Relaxed structures: CsKH2Br4

In CsKH2Br4, every Br atom was replaced by Cl or I. Each began in the structure of CsKH2Br4, and the atoms and the lattice relaxed within its symmetry.

CsKH2Br4 (I422), relaxed in OFR2 (VASP):
{"group": "I422", "cell": {"a": 7.453, "c": 8.695}, "sites": [["Br", "8j", 0.1614, 0.3386, 0.75], ["Cs", "2b", 0, 0, 0.5], ["H", "4d", 0, 0.5, 0.25], ["K", "2a", 0, 0, 0]]}

CsKH2Br4 (I422), relaxed in TPSSh (VASP):
{"group": "I422", "cell": {"a": 7.719, "c": 9.118}, "sites": [["Br", "8j", 0.1569, 0.3431, 0.75], ["Cs", "2b", 0, 0, 0.5], ["H", "4d", 0, 0.5, 0.25], ["K", "2a", 0, 0, 0]]}

CsKH2Cl4 (I422), relaxed in PBEsol (VASP):
{"group": "I422", "cell": {"a": 7.09, "c": 8.484}, "sites": [["Cl", "8j", 0.1554, 0.3446, 0.75], ["Cs", "2b", 0, 0, 0.5], ["H", "4d", 0, 0.5, 0.25], ["K", "2a", 0, 0, 0]]}

CsKH2Cl4 (I422), relaxed in r2SCAN (VASP):
{"group": "I422", "cell": {"a": 7.172, "c": 8.517}, "sites": [["Cl", "8j", 0.1533, 0.3467, 0.75], ["Cs", "2b", 0, 0, 0.5], ["H", "4d", 0, 0.5, 0.25], ["K", "2a", 0, 0, 0]]}

CsKH2Cl4 (I422), relaxed in SCAN (GPAW):
{"group": "I422", "cell": {"a": 7.134, "c": 8.431}, "sites": [["Cl", "8j", 0.1541, 0.3459, 0.75], ["Cs", "2b", 0, 0, 0.5], ["H", "4d", 0, 0.5, 0.25], ["K", "2a", 0, 0, 0]]}

CsKH2Cl4 (I422), relaxed in OFR2 (VASP):
{"group": "I422", "cell": {"a": 7.054, "c": 8.366}, "sites": [["Cl", "8j", 0.1559, 0.3441, 0.75], ["Cs", "2b", 0, 0, 0.5], ["H", "4d", 0, 0.5, 0.25], ["K", "2a", 0, 0, 0]]}

CsKH2Cl4 (I422), relaxed in TPSSh (VASP):
{"group": "I422", "cell": {"a": 7.31, "c": 8.731}, "sites": [["Cl", "8j", 0.1511, 0.3489, 0.75], ["Cs", "2b", 0, 0, 0.5], ["H", "4d", 0, 0.5, 0.25], ["K", "2a", 0, 0, 0]]}

CsKH2I4 (I422), relaxed in HSE06 (VASP):
{"group": "I422", "cell": {"a": 8.275, "c": 9.487}, "sites": [["Cs", "2b", 0, 0, 0.5], ["H", "4d", 0, 0.5, 0.25], ["I", "8j", 0.1629, 0.3371, 0.75], ["K", "2a", 0, 0, 0]]}

CsKH2I4 (I422), relaxed in PBEsol (VASP):
{"group": "I422", "cell": {"a": 8.067, "c": 9.26}, "sites": [["Cs", "2b", 0, 0, 0.5], ["H", "4d", 0, 0.5, 0.25], ["I", "8j", 0.1678, 0.3322, 0.75], ["K", "2a", 0, 0, 0]]}

CsKH2I4 (I422), relaxed in SCAN (GPAW):
{"group": "I422", "cell": {"a": 8.216, "c": 9.203}, "sites": [["Cs", "2b", 0, 0, 0.5], ["H", "4d", 0, 0.5, 0.25], ["I", "8j", 0.165, 0.335, 0.75], ["K", "2a", 0, 0, 0]]}

CsKH2I4 (I422), relaxed in TPSSh (VASP):
{"group": "I422", "cell": {"a": 8.329, "c": 9.644}, "sites": [["Cs", "2b", 0, 0, 0.5], ["H", "4d", 0, 0.5, 0.25], ["I", "8j", 0.163, 0.337, 0.75], ["K", "2a", 0, 0, 0]]}

CsKH2Cl4 (I422), held on the lattice of CsKH2Br4, relaxed in HSE06 (VASP):
{"group": "I422", "cell": {"a": 7.654, "c": 9.018}, "sites": [["Cl", "8j", 0.144, 0.356, 0.75], ["Cs", "2b", 0, 0, 0.5], ["H", "4d", 0, 0.5, 0.25], ["K", "2a", 0, 0, 0]]}

CsKH2Cl4 (I422), held on the lattice of CsKH2Br4, relaxed in PBEsol (VASP):
{"group": "I422", "cell": {"a": 7.48, "c": 8.836}, "sites": [["Cl", "8j", 0.1482, 0.3518, 0.75], ["Cs", "2b", 0, 0, 0.5], ["H", "4d", 0, 0.5, 0.25], ["K", "2a", 0, 0, 0]]}

CsKH2Cl4 (I422), held on the lattice of CsKH2Br4, relaxed in r2SCAN (VASP):
{"group": "I422", "cell": {"a": 7.596, "c": 8.853}, "sites": [["Cl", "8j", 0.1456, 0.3544, 0.75], ["Cs", "2b", 0, 0, 0.5], ["H", "4d", 0, 0.5, 0.25], ["K", "2a", 0, 0, 0]]}

CsKH2Cl4 (I422), held on the lattice of CsKH2Br4, relaxed in SCAN (GPAW):
{"group": "I422", "cell": {"a": 7.553, "c": 8.796}, "sites": [["Cl", "8j", 0.1466, 0.3534, 0.75], ["Cs", "2b", 0, 0, 0.5], ["H", "4d", 0, 0.5, 0.25], ["K", "2a", 0, 0, 0]]}

CsKH2Cl4 (I422), held on the lattice of CsKH2Br4, relaxed in TPSSh (VASP):
{"group": "I422", "cell": {"a": 7.72, "c": 9.119}, "sites": [["Cl", "8j", 0.1438, 0.3562, 0.75], ["Cs", "2b", 0, 0, 0.5], ["H", "4d", 0, 0.5, 0.25], ["K", "2a", 0, 0, 0]]}
